Relaxed surfaces of SY2Ni2 (R-3m)

Miller indices refer to the conventional cell with roughly a = 3.9 Å, c = 21.3 Å. A slab's termination, or an adsorbate's site, needn't be the most stable one. Unless it was free, the lattice is the bulk crystal's, which may come from another functional.

A (0001) slab (8 Ni, 4 S and 8 Y atoms), relaxed in PBEsol:
20
Lattice="3.854 0 0 0 6.6753 0 0 0 29.7661" pbc="T T F"
S 0 6.627 7.9
Y 1.927 0.998 9.397
Y 0 4.554 9.523
Ni 0 2.216 11.21
Ni 1.927 3.326 11.201
Ni 1.927 5.559 11.282
Ni 0 0.007 11.421
Y 1.927 1.132 13.195
Y 0 4.431 13.186
S 0 2.225 14.884
S 1.927 5.562 14.884
Y 0 0.019 16.581
Y 1.927 3.319 16.572
Ni 0 4.443 18.346
Ni 1.927 5.566 18.485
Ni 1.927 1.124 18.566
Ni 0 2.234 18.557
Y 0 6.572 20.244
Y 1.927 3.452 20.37
S 0 4.498 21.867

A (0001) slab (4 Ni, 2 S and 4 Y atoms, net moment 0.3 μB), relaxed in PBEsol with the first 5 atoms held:
10
Lattice="3.854 0 0 -1.927 3.3376 0 0 0 28.0405" pbc="T T F"
Ni 0 2.225 11.208
Ni 0 0 11.325
Y 1.927 1.113 13.157
S 0 2.225 14.883
Y 0 0 16.609
S 0 0 7.86
Y 1.927 1.113 9.182
Ni 1.927 1.113 18.526
Ni 0 2.225 18.565
Y 0 0 20.172

A (01-15) slab (16 Ni, 8 S and 16 Y atoms), relaxed in PBEsol:
40
Lattice="3.854 0 0 0 18.2495 0 0 0 24.0475" pbc="T T F"
Ni 0 4.114 7.749
Ni 1.927 13.239 7.749
S 0 8.113 7.985
S 1.927 17.238 7.985
Y 1.927 6.108 8.071
Y 0 15.233 8.071
Y 0 1.061 8.324
Y 1.927 10.186 8.324
Ni 1.927 3.203 8.424
Ni 0 12.327 8.424
Ni 1.927 1.924 10.262
Ni 0 11.049 10.262
Y 0 4.06 10.453
Y 1.927 13.185 10.453
S 1.927 6.118 10.744
S 0 15.242 10.744
Y 0 8.166 10.89
Y 1.927 17.291 10.89
Ni 0 1.147 11.088
Ni 1.927 10.272 11.088
Ni 1.927 9.026 12.959
Ni 0 18.151 12.959
Y 1.927 2.008 13.157
Y 0 11.133 13.157
S 0 4.056 13.304
S 1.927 13.181 13.304
Y 1.927 6.114 13.594
Y 0 15.239 13.594
Ni 0 8.249 13.785
Ni 1.927 17.374 13.785
Ni 0 6.971 15.623
Ni 1.927 16.096 15.623
Y 1.927 9.113 15.723
Y 0 18.237 15.723
Y 0 4.066 15.977
Y 1.927 13.191 15.977
S 1.927 2.061 16.063
S 0 11.185 16.063
Ni 1.927 6.06 16.299
Ni 0 15.184 16.299

A (01-18) slab (20 Ni, 10 S and 20 Y atoms, net moment 0.3 μB), relaxed in PBEsol:
50
Lattice="3.854 0 0 0 22.9376 0 0 0 25.8248" pbc="T T F"
S 0 0.347 7.782
Y 1.927 2.034 8.369
Y 1.927 13.713 8.359
Ni 1.927 16.635 8.481
Ni 1.927 5.078 8.579
Ni 0 15.55 8.916
Ni 0 4.109 9.138
Y 0 18.455 9.261
Y 0 6.911 9.393
S 1.927 8.853 9.737
S 1.927 20.326 9.743
Ni 0 13.722 10.292
Y 0 22.33 10.303
Y 0 10.779 10.439
Ni 0 2.385 10.576
Ni 1.927 12.791 10.99
Ni 1.927 1.407 11.131
Y 1.927 15.833 11.093
Y 1.927 4.393 11.241
S 0 17.766 11.844
S 0 6.324 12.012
Y 1.927 19.729 12.508
Y 1.927 8.269 12.599
Ni 1.927 11.192 12.573
Ni 1.927 22.66 12.593
Y 0 13.187 13.226
Ni 0 21.733 13.232
Y 0 1.727 13.317
Ni 0 10.263 13.252
S 1.927 15.132 13.813
S 1.927 3.69 13.981
Y 0 17.063 14.583
Y 0 5.623 14.732
Ni 0 20.049 14.694
Ni 0 8.664 14.835
Ni 1.927 19.071 15.248
Y 1.927 10.676 15.386
Ni 1.927 7.733 15.533
Y 1.927 22.064 15.521
S 0 1.129 16.082
S 0 12.602 16.088
Y 1.927 14.545 16.431
Y 1.927 3.001 16.564
Ni 1.927 17.346 16.687
Ni 1.927 5.906 16.908
Ni 0 16.378 17.246
Ni 0 4.821 17.344
Y 0 7.742 17.466
Y 0 19.422 17.456
S 1.927 21.108 18.042

A (0 1 -1 11) slab (24 Ni, 12 S and 24 Y atoms), relaxed in PBEsol:
60
Lattice="3.854 0 0 0 28.4314 0 0 0 25.3486" pbc="T T F"
Y 0 10.792 7.822
Y 1.927 25.007 7.822
Ni 0 13.622 8.359
Ni 1.927 27.838 8.359
S 0 5.935 8.584
S 1.927 20.151 8.584
Ni 1.927 12.503 8.665
Ni 0 26.718 8.665
Y 0 1.069 9.441
Y 1.927 7.548 9.364
Y 1.927 15.284 9.441
Y 0 21.764 9.364
Ni 1.927 10.497 9.737
Ni 0 24.712 9.737
S 1.927 2.839 10.171
S 0 17.055 10.171
Ni 0 9.488 10.324
Ni 1.927 23.703 10.324
Y 0 12.449 10.864
Y 1.927 26.665 10.864
Y 0 4.724 10.975
Y 1.927 18.94 10.975
Ni 0 7.638 11.611
Ni 1.927 21.854 11.611
S 0 0.006 11.905
S 1.927 14.222 11.905
Ni 1.927 6.612 12.089
Ni 0 20.828 12.089
Y 1.927 9.518 12.54
Y 0 23.734 12.54
Y 1.927 1.825 12.809
Y 0 16.04 12.809
Ni 1.927 4.73 13.26
Ni 0 18.946 13.26
S 0 11.336 13.444
S 1.927 25.552 13.444
Ni 0 3.704 13.738
Ni 1.927 17.92 13.738
Y 0 6.618 14.373
Y 1.927 20.834 14.373
Y 1.927 13.109 14.485
Y 0 27.325 14.485
Ni 0 1.855 15.024
Ni 1.927 16.071 15.024
S 1.927 8.503 15.178
S 0 22.719 15.178
Ni 1.927 0.846 15.611
Ni 0 15.061 15.611
Y 0 10.274 15.908
Y 1.927 24.49 15.908
Y 1.927 3.794 15.985
Y 0 18.01 15.985
Ni 0 13.055 16.683
Ni 1.927 27.271 16.683
S 0 5.408 16.765
S 1.927 19.623 16.765
Ni 1.927 11.936 16.99
Ni 0 26.151 16.99
Y 0 0.551 17.526
Y 1.927 14.766 17.526
